Relaxed structures: P63/mmc Ti3Al(10-10) on Fm-3m HfN(100)

3 cells of Ti3Al(10-10) on 8 of HfN(100), with [0001] along [001]; the film is strained by +4.9% and −2.4% in the plane and −1.5% along its normal. The learned potential PET-MAD placed the film on the substrate, for up to three pairs of terminations. DFT then relaxed up to 6 Å on each side of the interface, with the rest of the substrate held and the rest of the film rigid, and the same atoms of each slab alone.

The strained slab of P63/mmc Ti3Al(10-10) alone (18 Al and 54 Ti atoms), relaxed in r2SCAN+rVV10:
72
Lattice="3.192 3.192 0 -12.7679 12.7679 0 0 0 25.92" pbc="T T F"
Ti -2.164 2.171 6.571
Ti -4.215 4.222 6.57
Ti -6.42 6.427 6.57
Ti -8.471 8.478 6.57
Ti -10.676 10.683 6.57
Ti -12.727 12.734 6.57
Al 0.535 2.665 7.16
Al -3.721 6.921 7.16
Al -7.977 11.177 7.16
Ti -1.594 4.793 7.274
Ti -5.85 9.049 7.274
Ti -10.106 13.305 7.273
Ti -1.061 1.069 8.874
Al -3.189 3.197 8.895
Ti -5.317 5.325 8.874
Al -7.445 7.453 8.895
Ti -9.573 9.581 8.874
Al -11.701 11.709 8.895
Ti -0.578 3.777 9.636
Ti -2.609 5.809 9.637
Ti -4.834 8.033 9.637
Ti -6.865 10.065 9.637
Ti -9.09 12.289 9.637
Ti -11.121 14.321 9.637
Ti -2.168 2.174 11.382
Ti -4.208 4.218 11.384
Ti -6.424 6.43 11.382
Ti -8.464 8.474 11.384
Ti -10.68 10.686 11.382
Ti -12.72 12.73 11.384
Ti 0.535 2.665 12.086
Al -1.592 4.793 12.149
Ti -3.721 6.921 12.086
Al -5.848 9.049 12.149
Ti -7.977 11.177 12.086
Al -10.104 13.305 12.149
Al -1.06 1.068 13.771
Ti -3.187 3.196 13.833
Al -5.316 5.324 13.771
Ti -7.443 7.452 13.833
Al -9.572 9.58 13.771
Ti -11.699 11.708 13.833
Ti 1.555 1.641 14.536
Ti -0.485 3.689 14.538
Ti -2.701 5.897 14.536
Ti -4.741 7.945 14.538
Ti -6.957 10.153 14.536
Ti -8.997 12.201 14.538
Ti -0.031 0.038 16.283
Ti -2.086 2.092 16.286
Ti -4.287 4.294 16.283
Ti -6.342 6.348 16.286
Ti -8.543 8.55 16.283
Ti -10.598 10.604 16.286
Al 0.536 2.662 16.996
Ti -1.59 4.79 17.006
Al -3.72 6.918 16.996
Ti -5.846 9.046 17.006
Al -7.976 11.174 16.996
Ti -10.102 13.302 17.006
Ti -1.061 1.065 18.659
Al -3.19 3.193 18.706
Ti -5.317 5.322 18.659
Al -7.446 7.449 18.706
Ti -9.573 9.577 18.659
Al -11.702 11.705 18.706
Ti 1.566 1.628 19.321
Ti -0.496 3.691 19.319
Ti -2.689 5.883 19.321
Ti -4.752 7.947 19.319
Ti -6.945 10.139 19.321
Ti -9.008 12.203 19.319

The interface (18 Al, 48 Hf, 48 N and 54 Ti atoms), relaxed in r2SCAN+rVV10:
168
Lattice="3.192 3.192 0 -12.7679 12.7679 0 0 0 40.32" pbc="T T F"
N -3.185 3.192 6.843
N 0.007 3.192 6.843
N -6.377 6.384 6.843
N -3.185 6.384 6.843
N -9.569 9.576 6.843
N -6.377 9.576 6.843
N -12.761 12.768 6.843
N -9.569 12.768 6.843
Hf -1.591 1.596 7.045
Hf -4.783 4.788 7.045
Hf -1.591 4.788 7.045
Hf -7.975 7.98 7.045
Hf -4.783 7.98 7.045
Hf -11.167 11.172 7.045
Hf -7.975 11.172 7.045
Hf -11.167 14.364 7.045
N -1.592 1.595 9.183
Hf -3.19 3.191 9.204
Hf 0.002 3.191 9.204
N -4.784 4.787 9.183
N -1.592 4.787 9.183
Hf -6.382 6.383 9.204
Hf -3.19 6.383 9.204
N -7.976 7.979 9.183
N -4.784 7.979 9.183
Hf -9.574 9.575 9.204
Hf -6.382 9.575 9.204
N -11.168 11.171 9.183
N -7.976 11.171 9.183
Hf -12.766 12.767 9.204
Hf -9.574 12.767 9.204
N -11.168 14.363 9.183
N 0 0 11.456
Hf -1.596 1.596 11.456
Hf 1.596 1.596 11.456
N -3.192 3.192 11.456
N 0 3.192 11.456
Hf -4.788 4.788 11.456
Hf -1.596 4.788 11.456
N -6.384 6.384 11.456
N -3.192 6.384 11.456
Hf -7.98 7.98 11.456
Hf -4.788 7.98 11.456
N -9.576 9.576 11.456
N -6.384 9.576 11.456
Hf -11.172 11.172 11.456
Hf -7.98 11.172 11.456
N -9.576 12.768 11.456
Hf -0.004 0.004 13.724
N -1.597 1.597 13.691
N 1.595 1.596 13.718
Hf -3.192 3.192 13.707
Hf -0.003 3.195 13.719
N -4.788 4.787 13.691
N -1.596 4.788 13.674
Hf -6.381 6.38 13.724
Hf -3.189 6.381 13.719
N -7.979 7.979 13.713
N -4.788 7.98 13.718
Hf -9.576 9.576 13.702
Hf -6.388 9.579 13.716
N -11.174 11.173 13.714
N -7.98 11.172 13.685
Hf -9.573 12.765 13.716
N -0.005 0.005 16.021
Hf -1.618 1.618 15.971
Hf 1.583 1.609 16.006
N -3.192 3.192 16.038
Hf -4.767 4.766 15.971
Hf -1.596 4.788 15.973
N -6.38 6.379 16.021
Hf -7.989 7.989 16.008
Hf -4.776 7.967 16.006
N -9.576 9.576 16.03
N -6.378 9.57 16.045
Hf -11.163 11.163 16.008
Hf -7.98 11.172 15.954
N -9.583 12.774 16.045
N -0.003 3.195 16.057
N -3.19 6.382 16.057
N -1.616 1.615 18.145
N -4.769 4.769 18.145
N -1.596 4.788 18.08
N -7.98 11.172 18.079
N 1.575 1.616 18.206
N -7.964 7.964 18.2
N -4.768 7.96 18.206
N -11.189 11.189 18.2
Hf -0.013 0.013 18.27
Hf -6.372 6.372 18.27
Hf -0.042 3.234 18.434
Hf -3.15 6.342 18.433
Hf -9.576 9.576 18.402
Hf -6.394 9.586 18.369
Hf -9.567 12.758 18.369
Hf -3.192 3.192 18.556
Al -5.021 5.021 20.35
Al -1.363 1.363 20.35
Ti -7.751 7.751 20.394
Ti -11.401 11.401 20.394
Ti 1.579 1.613 20.511
Ti -4.772 7.964 20.511
Al -9.576 9.576 21.033
Ti -6.861 10.053 21.29
Ti -9.1 12.292 21.29
Ti -3.192 3.192 21.406
Ti -0.443 3.635 21.377
Ti -2.749 5.941 21.377
Ti -6.395 6.396 22.676
Ti -12.756 12.756 22.675
Ti -1.962 1.963 23.117
Ti -4.42 4.421 23.117
Ti -8.498 8.499 23.131
Ti -10.652 10.653 23.132
Ti -1.596 4.789 23.568
Al 0.611 2.582 23.713
Al -3.802 6.995 23.713
Ti -5.829 9.022 23.656
Al -7.979 11.172 23.725
Ti -10.131 13.323 23.656
Ti -1.062 1.063 25.429
Al -3.191 3.191 25.366
Ti -5.318 5.319 25.429
Al -7.447 7.447 25.366
Ti -9.574 9.575 25.429
Al -11.703 11.703 25.366
Ti -0.576 3.764 26.131
Ti -2.616 5.813 26.134
Ti -4.832 8.02 26.131
Ti -6.872 10.069 26.134
Ti -9.088 12.276 26.131
Ti -11.128 14.325 26.134
Ti -4.211 4.213 27.876
Ti 1.021 5.361 27.875
Ti -8.467 8.469 27.876
Ti -3.235 9.617 27.875
Ti -12.723 12.725 27.876
Ti -7.491 13.873 27.875
Ti 0.532 2.661 28.579
Al -1.595 4.788 28.642
Ti -3.724 6.917 28.579
Al -5.851 9.044 28.642
Ti -7.98 11.173 28.579
Al -10.107 13.3 28.642
Al -1.065 1.064 30.238
Al -5.321 5.32 30.238
Al -9.576 9.576 30.238
Ti 0.001 6.381 30.346
Ti -4.255 10.637 30.346
Ti -8.511 14.893 30.346
Ti 1.559 1.633 31.023
Ti -0.498 3.69 31.025
Ti -2.697 5.889 31.023
Ti -4.754 7.946 31.025
Ti -6.953 10.145 31.023
Ti -9.01 12.202 31.025
Ti -2.07 2.071 32.712
Ti 3.148 3.234 32.707
Ti -6.326 6.327 32.712
Ti -1.108 7.49 32.707
Ti -10.582 10.583 32.712
Ti -5.364 11.745 32.707
Ti -1.601 4.786 33.363
Ti -5.857 9.042 33.363
Ti -10.113 13.298 33.363
Al 0.534 2.655 33.508
Al -3.721 6.91 33.508
Al -7.977 11.166 33.508

The strained slab of P63/mmc Ti3Al(10-10) alone (18 Al and 54 Ti atoms), relaxed in r2SCAN+rVV10:
72
Lattice="3.192 3.192 0 -12.7679 12.7679 0 0 0 26.88" pbc="T T F"
Al -1.057 1.063 6.906
Ti -3.185 3.191 6.934
Al -5.313 5.32 6.907
Ti -7.441 7.447 6.934
Al -9.569 9.575 6.907
Ti -11.696 11.702 6.934
Ti 1.587 1.611 7.705
Ti -0.508 3.707 7.705
Ti -2.669 5.867 7.705
Ti -4.765 7.963 7.705
Ti -6.924 10.123 7.705
Ti -9.02 12.219 7.705
Ti -0.026 0.033 9.412
Ti -2.086 2.093 9.412
Ti -4.283 4.289 9.411
Ti -6.343 6.35 9.413
Ti -8.538 8.545 9.412
Ti -10.598 10.606 9.412
Ti -1.589 4.788 10.137
Ti -5.845 9.044 10.137
Ti -10.101 13.3 10.137
Al 0.54 2.659 10.155
Al -3.716 6.915 10.155
Al -7.972 11.171 10.155
Al -3.184 3.191 11.803
Al -7.44 7.447 11.803
Al -11.696 11.703 11.803
Ti -1.055 1.063 11.865
Ti -5.311 5.319 11.865
Ti -9.567 9.575 11.865
Ti -0.569 3.764 12.568
Ti -2.609 5.812 12.57
Ti -4.825 8.02 12.568
Ti -6.865 10.068 12.57
Ti -9.081 12.276 12.568
Ti -11.121 14.324 12.57
Ti -2.164 2.168 14.311
Ti -4.204 4.213 14.313
Ti -6.42 6.425 14.311
Ti -8.46 8.469 14.313
Ti -10.676 10.681 14.311
Ti -12.716 12.725 14.313
Ti 0.539 2.66 15.016
Ti -3.717 6.916 15.016
Ti -7.973 11.172 15.016
Al -1.588 4.787 15.079
Al -5.844 9.043 15.079
Al -10.1 13.299 15.079
Al -1.058 1.064 16.675
Al -5.314 5.32 16.675
Al -9.569 9.576 16.675
Ti -3.184 3.189 16.782
Ti -7.44 7.445 16.782
Ti -11.696 11.701 16.782
Ti 1.566 1.632 17.459
Ti -0.491 3.689 17.462
Ti -2.69 5.888 17.459
Ti -4.747 7.945 17.462
Ti -6.946 10.144 17.459
Ti -9.003 12.201 17.462
Ti -0.037 0.041 19.143
Ti -2.063 2.07 19.148
Ti -4.293 4.297 19.143
Ti -6.319 6.326 19.148
Ti -8.549 8.553 19.143
Ti -10.575 10.582 19.148
Ti -1.594 4.785 19.799
Ti -5.85 9.041 19.799
Ti -10.106 13.297 19.799
Al 0.541 2.654 19.944
Al -3.714 6.91 19.944
Al -7.97 11.166 19.944
